Relaxed structures from a DFT study of a free-standing 0.96 nm diameter [111] nanowire of IrAl (Pm-3m); 28 atoms per repeat

They can include metastable forms, forms that only their symmetry keeps from distorting, and reference structures, such as a clean host or a free molecule. Many lattices were held, and may come from another functional.

A wire (14 Al and 14 Ir atoms), relaxed in PBEsol:
28
Lattice="5.1857 0 0 0 19.8 0 0 -9.9 17.1473" pbc="T F F"
Al 4.162 4.386 5.265
Al 2.506 2.062 5.44
Ir 1.554 4.399 5.443
Al 0.674 6.798 5.372
Ir 3.273 6.702 5.539
Ir 5.063 2.078 5.598
Al 4.162 8.098 7.408
Al 2.495 5.564 7.51
Ir 5.1 5.556 7.523
Ir 1.554 7.937 7.485
Al 4.408 0.792 7.639
Ir 1.851 0.937 7.574
Al 0.864 3.202 7.564
Ir 3.457 3.237 7.585
Al 2.506 9.108 9.508
Ir 1.814 4.344 9.624
Al 4.419 4.336 9.637
Al 0.864 6.698 9.583
Ir 3.457 6.663 9.563
Ir 5.063 8.963 9.573
Al 2.752 1.803 9.739
Ir 0.174 1.964 9.662
Ir 1.851 7.822 11.549
Ir 3.641 3.198 11.609
Ir 0.174 5.501 11.704
Al 4.408 7.838 11.708
Al 1.054 3.102 11.775
Al 2.752 5.514 11.882

A wire (14 Al and 14 Ir atoms, spin-polarized), relaxed in r2SCAN:
28
Lattice="5.1857 0 0 0 19.8 0 0 -9.9 17.1473" pbc="T F F"
Al 4.159 4.382 5.277
Al 2.494 2.064 5.444
Ir 1.549 4.39 5.433
Al 0.686 6.789 5.388
Ir 3.293 6.706 5.532
Ir 5.045 2.063 5.584
Al 4.159 8.089 7.417
Ir 5.106 5.55 7.535
Al 2.495 5.571 7.498
Ir 1.549 7.95 7.489
Al 4.419 0.797 7.639
Ir 1.869 0.917 7.568
Al 0.865 3.183 7.554
Ir 3.458 3.237 7.585
Al 2.494 9.103 9.509
Al 4.419 4.329 9.648
Ir 1.809 4.35 9.612
Al 0.865 6.717 9.594
Ir 3.458 6.663 9.563
Ir 5.045 8.982 9.579
Al 2.754 1.812 9.73
Ir 0.178 1.951 9.659
Ir 3.623 3.194 11.615
Ir 1.869 7.837 11.563
Ir 0.178 5.51 11.714
Al 4.419 7.836 11.703
Al 1.045 3.111 11.759
Al 2.754 5.518 11.87
